Relaxed structures from a DFT study of NEt3 adsorbed on bare Ru(0001)

They can include metastable forms and reference structures, such as a clean host or a free molecule. Learned potentials proposed many of the starting structures, and made any amorphous part.

A slab (C6H15NRu64), relaxed in r2SCAN+rVV10 with the first 32 atoms held:
86
Lattice="10.788 0 0 -5.394 9.3427 0 0 0 27" pbc="T T F"
Ru 0 1.557 5
Ru 2.697 1.557 5
Ru 5.394 1.557 5
Ru 8.091 1.557 5
Ru -1.349 3.893 5
Ru 1.349 3.893 5
Ru 4.045 3.893 5
Ru 6.743 3.893 5
Ru -2.697 6.229 5
Ru 0 6.229 5
Ru 2.697 6.229 5
Ru 5.394 6.229 5
Ru -4.045 8.564 5
Ru -1.349 8.564 5
Ru 1.349 8.564 5
Ru 4.045 8.564 5
Ru 1.349 0.779 7.126
Ru 4.045 0.779 7.126
Ru 6.743 0.779 7.126
Ru 9.44 0.779 7.126
Ru 0 3.114 7.126
Ru 2.697 3.114 7.126
Ru 5.394 3.114 7.126
Ru 8.091 3.114 7.126
Ru -1.349 5.45 7.126
Ru 1.349 5.45 7.126
Ru 4.045 5.45 7.126
Ru 6.743 5.45 7.126
Ru -2.697 7.786 7.126
Ru 0 7.786 7.126
Ru 2.697 7.786 7.126
Ru 5.394 7.786 7.126
Ru 8.096 1.552 9.248
Ru 1.358 3.887 9.239
Ru 6.752 3.888 9.246
Ru -2.687 6.219 9.247
Ru 0.008 6.225 9.239
Ru 2.706 6.224 9.243
Ru 5.403 6.228 9.247
Ru -1.338 8.56 9.241
Ru 1.356 8.559 9.244
Ru 4.059 8.557 9.244
Ru 0.018 1.547 9.256
Ru 2.697 1.547 9.251
Ru 5.403 1.549 9.254
Ru -1.337 3.889 9.251
Ru 4.053 3.887 9.251
Ru -4.041 8.568 9.26
Ru 4.08 0.788 11.288
Ru 6.738 0.769 11.296
Ru 9.427 0.773 11.295
Ru -0.009 3.143 11.281
Ru 2.723 3.133 11.288
Ru 5.403 3.114 11.296
Ru 8.089 3.126 11.291
Ru -1.334 5.433 11.292
Ru 6.739 5.431 11.291
Ru 1.347 5.459 11.291
Ru 4.053 5.456 11.3
Ru -2.684 7.766 11.299
Ru 0.023 7.784 11.29
Ru 2.699 7.774 11.295
Ru 5.374 7.757 11.29
Ru 1.352 0.776 11.394
H -3.125 7.687 13.293
H 9.552 1.242 13.391
H 3.55 0.729 13.63
H 2.337 2.761 13.593
H 0.577 2.77 13.687
N 1.464 0.871 13.77
H 5.652 8.519 13.969
C 1.477 2.318 14.123
H -1.544 7.773 14.137
C 2.748 0.274 14.235
C -2.58 8.108 14.17
C 0.341 0.157 14.448
C 9.791 0.854 14.4
H 9.001 0.153 14.669
H -3.076 7.627 15.016
H 9.731 1.724 15.056
H 2.925 0.581 15.273
H -4.774 9.326 15.498
C 1.57 2.695 15.597
H 1.427 3.775 15.669
H 2.544 2.468 16.03
H 0.8 2.217 16.204

A slab (C6H15NRu64), relaxed in r2SCAN+rVV10 with the first 32 atoms held:
86
Lattice="10.788 0 0 -5.394 9.3427 0 0 0 27" pbc="T T F"
Ru 0 1.557 5
Ru 2.697 1.557 5
Ru 5.394 1.557 5
Ru 8.091 1.557 5
Ru -1.349 3.893 5
Ru 1.349 3.893 5
Ru 4.045 3.893 5
Ru 6.743 3.893 5
Ru -2.697 6.229 5
Ru 0 6.229 5
Ru 2.697 6.229 5
Ru 5.394 6.229 5
Ru -4.045 8.564 5
Ru -1.349 8.564 5
Ru 1.349 8.564 5
Ru 4.045 8.564 5
Ru 1.349 0.779 7.126
Ru 4.045 0.779 7.126
Ru 6.743 0.779 7.126
Ru 9.44 0.779 7.126
Ru 0 3.114 7.126
Ru 2.697 3.114 7.126
Ru 5.394 3.114 7.126
Ru 8.091 3.114 7.126
Ru -1.349 5.45 7.126
Ru 1.349 5.45 7.126
Ru 4.045 5.45 7.126
Ru 6.743 5.45 7.126
Ru -2.697 7.786 7.126
Ru 0 7.786 7.126
Ru 2.697 7.786 7.126
Ru 5.394 7.786 7.126
Ru 5.407 1.552 9.247
Ru -1.343 3.892 9.248
Ru 1.362 3.886 9.243
Ru 4.05 3.887 9.25
Ru 6.752 3.889 9.245
Ru 0.009 6.224 9.241
Ru 2.706 6.224 9.241
Ru 5.402 6.22 9.247
Ru -1.343 8.557 9.244
Ru 1.357 8.559 9.242
Ru 4.054 8.563 9.244
Ru 0.02 1.545 9.258
Ru 2.695 1.549 9.259
Ru 8.102 1.548 9.25
Ru -2.686 6.226 9.251
Ru -4.036 8.571 9.258
Ru 4.07 0.779 11.297
Ru 6.765 0.774 11.294
Ru 9.412 0.781 11.286
Ru -0.008 3.127 11.297
Ru 2.723 3.141 11.288
Ru 5.406 3.126 11.29
Ru 8.081 3.109 11.289
Ru 4.039 5.431 11.294
Ru 6.755 5.436 11.289
Ru -1.349 5.465 11.294
Ru 1.365 5.465 11.291
Ru -2.681 7.752 11.287
Ru 0.011 7.765 11.291
Ru 2.682 7.786 11.291
Ru 5.391 7.762 11.299
Ru 1.353 0.776 11.409
H 3.991 0.357 13.331
H 0.392 3.274 13.334
H 5.062 8.043 13.334
N 1.352 0.777 13.81
H 10.04 0.881 13.811
H 2.491 2.544 13.811
H -3.082 8.249 13.809
C 3.847 0.943 14.266
H 4.627 1.702 14.311
C -0.039 2.855 14.27
H -1.086 3.152 14.321
H 5.909 6.821 14.314
C 5.642 7.876 14.268
C 0.082 1.349 14.352
C 2.483 1.591 14.352
C -3.902 8.733 14.351
H 4.022 0.209 15.056
H 0.514 3.372 15.057
H 4.921 8.093 15.059
H -0.001 1.048 15.408
H 2.265 1.812 15.408
H -3.599 8.811 15.407

A slab (C6H15NRu64), relaxed in r2SCAN+rVV10 with the first 32 atoms held:
86
Lattice="10.788 0 0 -5.394 9.3427 0 0 0 27" pbc="T T F"
Ru 0 1.557 5
Ru 2.697 1.557 5
Ru 5.394 1.557 5
Ru 8.091 1.557 5
Ru -1.349 3.893 5
Ru 1.349 3.893 5
Ru 4.045 3.893 5
Ru 6.743 3.893 5
Ru -2.697 6.229 5
Ru 0 6.229 5
Ru 2.697 6.229 5
Ru 5.394 6.229 5
Ru -4.045 8.564 5
Ru -1.349 8.564 5
Ru 1.349 8.564 5
Ru 4.045 8.564 5
Ru 1.349 0.779 7.126
Ru 4.045 0.779 7.126
Ru 6.743 0.779 7.126
Ru 9.44 0.779 7.126
Ru 0 3.114 7.126
Ru 2.697 3.114 7.126
Ru 5.394 3.114 7.126
Ru 8.091 3.114 7.126
Ru -1.349 5.45 7.126
Ru 1.349 5.45 7.126
Ru 4.045 5.45 7.126
Ru 6.743 5.45 7.126
Ru -2.697 7.786 7.126
Ru 0 7.786 7.126
Ru 2.697 7.786 7.126
Ru 5.394 7.786 7.126
Ru 0.009 1.551 9.243
Ru 2.704 1.553 9.248
Ru 8.102 1.554 9.249
Ru -1.341 3.888 9.244
Ru 1.358 3.888 9.243
Ru 4.054 3.886 9.246
Ru 6.75 3.886 9.247
Ru -2.688 6.224 9.247
Ru 0.008 6.221 9.248
Ru 2.703 6.226 9.247
Ru 5.402 6.224 9.249
Ru -4.034 8.56 9.247
Ru 4.052 8.561 9.247
Ru 5.403 1.555 9.252
Ru -1.342 8.558 9.252
Ru 1.36 8.557 9.254
Ru 1.358 0.785 11.295
Ru 4.048 0.777 11.299
Ru 6.749 0.778 11.299
Ru 9.441 0.788 11.293
Ru 0.004 3.113 11.299
Ru 2.692 3.103 11.294
Ru 5.399 3.087 11.293
Ru 8.1 3.104 11.294
Ru -1.333 5.445 11.293
Ru 1.343 5.447 11.294
Ru 4.031 5.436 11.308
Ru 6.765 5.437 11.308
Ru -2.671 7.797 11.293
Ru 0.005 7.78 11.299
Ru 2.682 7.794 11.292
Ru 5.399 7.805 11.308
H 4.177 5.435 13.334
H 6.688 5.566 13.331
H 5.317 7.67 13.332
H 5.153 3.391 14.298
H -2.817 7.429 14.301
H 3.064 7.849 14.305
C 4.289 5.384 14.476
C 6.676 5.684 14.474
C 5.222 7.601 14.475
H 3.437 3.441 14.647
H -2.003 5.917 14.645
H 3.966 9.311 14.648
H 6.758 4.665 14.848
N 5.396 6.223 14.845
H -4.724 8.182 14.848
C 4.389 3.927 14.866
H 3.367 5.822 14.853
C -2.899 6.498 14.866
C 3.912 8.244 14.869
H 4.599 3.825 15.933
H -2.915 6.726 15.934
H 3.723 8.115 15.937

A slab (C6H15NRu64), relaxed in r2SCAN+rVV10 with the first 32 atoms held:
86
Lattice="10.788 0 0 -5.394 9.3427 0 0 0 27" pbc="T T F"
Ru 0 1.557 5
Ru 2.697 1.557 5
Ru 5.394 1.557 5
Ru 8.091 1.557 5
Ru -1.349 3.893 5
Ru 1.349 3.893 5
Ru 4.045 3.893 5
Ru 6.743 3.893 5
Ru -2.697 6.229 5
Ru 0 6.229 5
Ru 2.697 6.229 5
Ru 5.394 6.229 5
Ru -4.045 8.564 5
Ru -1.349 8.564 5
Ru 1.349 8.564 5
Ru 4.045 8.564 5
Ru 1.349 0.779 7.126
Ru 4.045 0.779 7.126
Ru 6.743 0.779 7.126
Ru 9.44 0.779 7.126
Ru 0 3.114 7.126
Ru 2.697 3.114 7.126
Ru 5.394 3.114 7.126
Ru 8.091 3.114 7.126
Ru -1.349 5.45 7.126
Ru 1.349 5.45 7.126
Ru 4.045 5.45 7.126
Ru 6.743 5.45 7.126
Ru -2.697 7.786 7.126
Ru 0 7.786 7.126
Ru 2.697 7.786 7.126
Ru 5.394 7.786 7.126
Ru 2.708 1.551 9.245
Ru 5.402 1.551 9.243
Ru 1.357 3.89 9.244
Ru 4.054 3.888 9.246
Ru 6.752 3.89 9.244
Ru -2.691 6.224 9.247
Ru 0.011 6.222 9.247
Ru 2.703 6.223 9.245
Ru 5.404 6.223 9.243
Ru -1.34 8.562 9.247
Ru 0.012 1.554 9.253
Ru 8.097 1.554 9.252
Ru -1.341 3.884 9.252
Ru -4.04 8.562 9.252
Ru 1.361 8.561 9.252
Ru 4.054 8.556 9.253
Ru 1.351 0.785 11.296
Ru 4.047 0.797 11.291
Ru 6.754 0.787 11.295
Ru 9.444 0.776 11.3
Ru 0.01 3.101 11.294
Ru 2.7 3.111 11.297
Ru 5.399 3.113 11.297
Ru 8.088 3.105 11.297
Ru -1.344 5.422 11.309
Ru 1.372 5.442 11.291
Ru 4.049 5.449 11.297
Ru 6.731 5.433 11.291
Ru -2.714 7.795 11.309
Ru 0.027 7.798 11.309
Ru 2.71 7.78 11.296
Ru 5.387 7.784 11.294
H -1.246 5.558 13.332
H -2.649 7.651 13.334
H -0.136 7.817 13.333
H 4.241 0.499 14.289
H 1.017 5.426 14.286
H 6.895 5.755 14.288
C -1.146 5.632 14.474
C -2.633 7.525 14.476
C -0.25 7.866 14.475
H 5.958 0.484 14.644
H 0.146 3.947 14.642
H 6.05 7.249 14.646
N -1.343 7.007 14.843
H -1.973 5.036 14.854
C 0.181 5.016 14.858
C -3.829 6.684 14.86
H 0.679 7.446 14.855
H -2.734 8.539 14.857
C -0.379 9.322 14.86
H 4.8 0.079 15.926
H 0.376 5.153 15.924
H 6.982 6.446 15.927

A slab (C6H15NRu64), relaxed in rev-vdW-DF2 with the first 32 atoms held:
86
Lattice="10.8452 0 0 -5.4226 9.3922 0 0 0 27.1431" pbc="T T F"
Ru 0 1.565 5.026
Ru 2.711 1.565 5.026
Ru 5.423 1.565 5.026
Ru 8.134 1.565 5.026
Ru -1.356 3.914 5.026
Ru 1.356 3.914 5.026
Ru 4.066 3.914 5.026
Ru 6.779 3.914 5.026
Ru -2.711 6.262 5.026
Ru 0 6.262 5.026
Ru 2.711 6.262 5.026
Ru 5.423 6.262 5.026
Ru -4.066 8.609 5.026
Ru -1.356 8.609 5.026
Ru 1.356 8.609 5.026
Ru 4.066 8.609 5.026
Ru 1.356 0.783 7.164
Ru 4.066 0.783 7.164
Ru 6.779 0.783 7.164
Ru 9.49 0.783 7.164
Ru 0 3.131 7.164
Ru 2.711 3.131 7.164
Ru 5.423 3.131 7.164
Ru 8.134 3.131 7.164
Ru -1.356 5.479 7.164
Ru 1.356 5.479 7.164
Ru 4.066 5.479 7.164
Ru 6.779 5.479 7.164
Ru -2.711 7.827 7.164
Ru 0 7.827 7.164
Ru 2.711 7.827 7.164
Ru 5.423 7.827 7.164
Ru 0.017 1.556 9.305
Ru 2.709 1.556 9.301
Ru 5.429 1.559 9.3
Ru 8.137 1.562 9.295
Ru -1.346 3.911 9.297
Ru 1.363 3.909 9.287
Ru 4.073 3.909 9.297
Ru 6.786 3.909 9.292
Ru -2.704 6.254 9.295
Ru 0.007 6.259 9.288
Ru 2.718 6.258 9.291
Ru 5.43 6.262 9.295
Ru -4.065 8.614 9.309
Ru -1.347 8.607 9.289
Ru 1.362 8.606 9.291
Ru 4.079 8.604 9.291
Ru 4.098 0.791 11.349
Ru -0.012 3.159 11.343
Ru 2.736 3.152 11.348
Ru 6.774 0.775 11.357
Ru 9.475 0.777 11.354
Ru 5.429 3.131 11.356
Ru 8.132 3.14 11.352
Ru -1.343 5.468 11.354
Ru 1.354 5.486 11.353
Ru 4.072 5.484 11.36
Ru 6.775 5.466 11.353
Ru -2.7 7.807 11.355
Ru 0.018 7.825 11.352
Ru 2.712 7.818 11.355
Ru 5.405 7.801 11.353
Ru 1.358 0.778 11.463
H -3.025 7.737 13.428
H 9.559 1.153 13.488
H 3.559 0.772 13.696
H 2.295 2.803 13.67
H 0.524 2.769 13.756
N 1.464 0.886 13.867
H 5.712 8.548 14.064
C 1.439 2.341 14.207
C 2.77 0.323 14.336
C -2.553 8.203 14.331
H -1.5 7.895 14.358
C 0.353 0.144 14.549
C 9.838 0.81 14.511
H 9.069 0.091 14.824
H 9.767 1.704 15.147
H -3.079 7.737 15.177
H 2.962 0.676 15.365
H -4.783 9.366 15.605
C 1.516 2.741 15.681
H 1.355 3.828 15.738
H 2.498 2.534 16.129
H 0.745 2.257 16.296

A slab (C6H15NRu64), relaxed in vdW-DF2 with the first 32 atoms held:
86
Lattice="11.1785 0 0 -5.5893 9.6809 0 0 0 27.9774" pbc="T T F"
Ru 0 1.613 5.181
Ru 2.795 1.613 5.181
Ru 5.589 1.613 5.181
Ru 8.384 1.613 5.181
Ru -1.398 4.034 5.181
Ru 1.398 4.034 5.181
Ru 4.191 4.034 5.181
Ru 6.987 4.034 5.181
Ru -2.795 6.455 5.181
Ru 0 6.455 5.181
Ru 2.795 6.455 5.181
Ru 5.589 6.455 5.181
Ru -4.191 8.874 5.181
Ru -1.398 8.874 5.181
Ru 1.398 8.874 5.181
Ru 4.191 8.874 5.181
Ru 1.398 0.807 7.384
Ru 4.191 0.807 7.384
Ru 6.987 0.807 7.384
Ru 9.782 0.807 7.384
Ru 0 3.227 7.384
Ru 2.795 3.227 7.384
Ru 5.589 3.227 7.384
Ru 8.384 3.227 7.384
Ru -1.398 5.647 7.384
Ru 1.398 5.647 7.384
Ru 4.191 5.647 7.384
Ru 6.987 5.647 7.384
Ru -2.795 8.068 7.384
Ru 0 8.068 7.384
Ru 2.795 8.068 7.384
Ru 5.589 8.068 7.384
Ru 0.017 1.604 9.595
Ru 2.791 1.604 9.592
Ru 5.595 1.608 9.582
Ru 8.389 1.611 9.581
Ru -1.389 4.031 9.581
Ru 1.404 4.029 9.573
Ru 4.197 4.029 9.581
Ru 6.994 4.03 9.575
Ru -2.788 6.449 9.58
Ru 0.007 6.452 9.574
Ru 2.8 6.451 9.576
Ru 5.596 6.454 9.58
Ru -4.19 8.881 9.596
Ru -1.391 8.872 9.575
Ru 1.403 8.87 9.576
Ru 4.202 8.87 9.576
Ru 4.223 0.814 11.696
Ru 6.982 0.8 11.703
Ru 9.765 0.803 11.699
Ru 2.818 3.247 11.694
Ru 5.593 3.226 11.702
Ru 8.384 3.233 11.699
Ru -0.013 3.254 11.69
Ru -1.387 5.64 11.701
Ru 1.396 5.649 11.701
Ru 6.986 5.64 11.7
Ru 4.194 5.651 11.705
Ru -2.784 8.048 11.696
Ru 5.576 8.042 11.7
Ru 0.011 8.067 11.7
Ru 2.797 8.061 11.702
Ru 1.399 0.798 11.81
H 9.89 0.956 14.095
H -2.948 8.098 14.079
H 2.305 2.839 14.331
H 3.588 0.831 14.402
H 0.554 2.8 14.39
N 1.495 0.921 14.592
C 1.454 2.404 14.865
H 5.949 8.852 14.853
C 2.829 0.379 15.049
C -2.624 8.534 15.034
C 10.161 0.793 15.145
H -1.574 8.268 15.173
C 0.377 0.175 15.279
H 9.426 0.102 15.561
H 10.06 1.75 15.659
H -3.207 8.053 15.822
H 3.03 0.723 16.072
H 0.617 0.07 16.348
C 1.498 2.87 16.338
H 1.392 3.958 16.348
H 2.442 2.627 16.826
H 0.685 2.452 16.934
